Relaxed structures from a DFT study of the aqueous cleavage of the Si-N bond of Si(NH2)3-NH2 (a cluster model of silicon nitride) by H2F3⁻; 3 further explicit waters

They can include metastable forms and fragments. Learned potentials proposed many of the starting structures.

The reactants' complex (3 F, 16 H, 4 N, 3 O and 1 Si atoms, charge -1, singlet), relaxed in B3LYP-D4 in a continuum of water:
27
pbc="F F F"
N 1.142 -0.948 1.422
Si 1.257 -1.335 -0.229
N 2.297 -0.579 -1.344
N -0.381 -0.74 -0.813
N 1.486 -3.004 -0.375
F -2.983 0.296 1.934
F -0.483 1.934 -0.622
F -2.442 -1.654 0.862
O 1.79 2.479 -1.773
O -3.148 1.901 -0.319
O -0.545 1.577 2.029
H 0.663 -0.099 1.734
H 1.886 -1.216 2.063
H 2.215 0.424 -1.534
H 3.268 -0.881 -1.402
H -2.711 -0.733 1.391
H -0.45 0.315 -0.772
H 1.104 -3.665 0.296
H 1.755 -3.447 -1.249
H -0.56 -1.009 -1.786
H -1.162 -1.116 -0.237
H 2.334 2.947 -1.123
H 0.921 2.321 -1.315
H -2.179 1.968 -0.495
H -3.19 1.356 0.494
H -1.413 1.126 2.097
H -0.47 1.783 1.067

The products' complex (3 F, 16 H, 4 N, 3 O and 1 Si atoms, charge -1, singlet), relaxed in B3LYP-D4 in a continuum of water:
27
pbc="F F F"
N 0.917 0.297 0.981
Si 1.465 -0.625 -0.636
N 0.321 0.494 -1.546
N 3.077 -0.134 -0.396
N -2.321 -0.361 -0.991
F 0.595 2.801 -0.223
F -1.76 0.203 1.816
F 1.849 -1.413 -2.104
O 0.737 -2.004 -0.018
O -1.754 2.718 0.958
O -1.201 -2.343 2.016
H -0.08 0.164 1.251
H 1.476 0.015 1.791
H -0.695 0.181 -1.427
H 0.515 0.513 -2.551
H 3.412 0.402 0.399
H 3.817 -0.375 -1.048
H 0.386 1.478 -1.169
H -0.871 2.783 0.505
H -3.11 0.17 -1.363
H -0.495 -2.346 1.338
H 0.787 -2.772 -0.606
H -2.525 -1.349 -1.154
H -2.292 -0.212 0.027
H -1.786 1.789 1.297
H -1.491 -1.392 2.009
H 1.028 1.318 0.846

An intermediate (3 F, 16 H, 4 N, 3 O and 1 Si atoms, charge -1, singlet), relaxed in B3LYP-D4 in a continuum of water:
27
pbc="F F F"
N 1.109 -0.863 2.088
Si 1.074 -0.896 0.361
N -0.456 -1.21 -0.457
N 2.45 -0.469 -0.65
N 0.565 1.045 0.386
F -2.686 2.196 -1.069
F 1.483 -2.57 0.332
F -0.817 1.456 -2.167
O 1.379 0.165 -3.207
O -2.226 1.5 1.554
O -2.477 -1.274 1.404
H 1.07 -0.016 2.646
H 1.489 -1.645 2.612
H -0.488 -2.101 -0.95
H -0.792 -0.483 -1.091
H 2.908 0.427 -0.484
H 3.169 -1.187 -0.731
H 1.298 1.645 0.774
H 0.35 1.39 -0.559
H -0.289 1.215 0.94
H -1.802 1.847 -1.604
H 1.789 -0.111 -2.345
H 0.567 0.634 -2.928
H -2.38 0.527 1.564
H -2.45 1.773 0.639
H -1.718 -1.304 0.738
H -2.12 -1.689 2.204
